Relaxed crystal structures

V2(SO4)3 (P21/c), relaxed in r2SCAN+U:
{"group": "P2_1/c", "cell": {"a": 8.326, "b": 8.603, "c": 14.309, "beta": 125.11}, "sites": [["V", "4e", 0.1314, 0.0346, 0.3854], ["V", "4e", 0.3694, 0.0362, 0.1163], ["S", "4e", 0.042, 0.7469, 0.5071], ["S", "4e", 0.2457, 0.1207, 0.8474], ["S", "4e", 0.4641, 0.6146, 0.8558], ["O", "4e", 0.0159, 0.628, 0.9303], ["O", "4e", 0.0338, 0.6933, 0.1015], ["O", "4e", 0.0626, 0.0284, 0.7764], ["O", "4e", 0.1175, 0.1341, 0.0625], ["O", "4e", 0.2053, 0.2123, 0.3249], ["O", "4e", 0.232, 0.6703, 0.5563], ["O", "4e", 0.3336, 0.6119, 0.8947], ["O", "4e", 0.3348, 0.0858, 0.9677], ["O", "4e", 0.3327, 0.073, 0.5498], ["O", "4e", 0.3822, 0.0796, 0.8169], ["O", "4e", 0.392, -0.004, 0.2624], ["O", "4e", 0.4677, 0.727, 0.3165]]}

V(PO4)F (C2/c), relaxed in r2SCAN+U:
{"group": "C2/c", "cell": {"a": 7.175, "b": 7.159, "c": 7.151, "beta": 118.05}, "sites": [["V", "4c", 0.25, 0.25, 0], ["P", "4e", 0, 0.1225, 0.25], ["O", "8f", 0.1044, 0.2525, 0.1537], ["O", "8f", 0.1705, 0.0069, 0.426], ["F", "4e", 0, 0.6663, 0.25]]}

KGe2V3O9 (P63/mmc), relaxed in r2SCAN+U:
{"group": "P6_3/mmc", "cell": {"a": 5.883, "c": 13.661}, "sites": [["K", "2c", "1/3", "2/3", 0.25], ["Ge", "4e", 0, 0, 0.1225], ["V", "6g", 0.5, 0, 0], ["O", "2b", 0, 0, 0.25], ["O", "4f", "1/3", "2/3", 0.5683], ["O", "12k", 0.1656, 0.3312, 0.0855]]}

Li2BaMnV2O8 (P-3), relaxed in r2SCAN+U:
{"group": "P-3", "cell": {"a": 5.264, "c": 7.277}, "sites": [["Li", "2d", "1/3", "2/3", 0.261], ["Ba", "1a", 0, 0, 0], ["Mn", "1b", 0, 0, 0.5], ["V", "2d", "1/3", "2/3", 0.7528], ["O", "2d", "1/3", "2/3", 0.9855], ["O", "6g", 0.0353, 0.3397, 0.6847]]}

Ba2V3O8(OH) (P21/m), relaxed in r2SCAN+U:
{"group": "P2_1/m", "cell": {"a": 7.887, "b": 6.154, "c": 9.18, "beta": 112.9}, "sites": [["Ba", "2e", 0.2624, 0.25, 0.7546], ["Ba", "2e", 0.6778, 0.25, 0.5878], ["V", "2a", 0, 0, 0], ["V", "2e", 0.0484, 0.25, 0.3339], ["V", "2e", 0.4361, 0.25, 0.1711], ["O", "2e", 0.1934, 0.25, 0.0483], ["O", "2e", 0.2699, 0.25, 0.4577], ["O", "2e", 0.5516, 0.25, 0.0507], ["O", "2e", 0.8243, 0.25, 0.9357], ["O", "2e", 0.9228, 0.25, 0.4447], ["O", "4f", 0.0071, 0.0125, 0.2189], ["O", "4f", 0.498, 0.03, 0.2909], ["H", "2e", 0.7229, 0.25, 0.9731]]}

SrAg2MnV2O8 (C2/c), relaxed in r2SCAN+U:
{"group": "C2/c", "cell": {"a": 9.764, "b": 5.605, "c": 13.789, "beta": 90.55}, "sites": [["Ag", "8f", 0.1623, 0.4484, 0.0959], ["Sr", "4e", 0, 0.9169, 0.25], ["Mn", "4a", 0, 0, 0], ["V", "8f", 0.1735, 0.4607, 0.3696], ["O", "8f", 0.0724, 0.2088, 0.3812], ["O", "8f", 0.112, 0.308, 0.9401], ["O", "8f", 0.1589, 0.097, 0.5977], ["O", "8f", 0.1677, 0.4408, 0.7536]]}
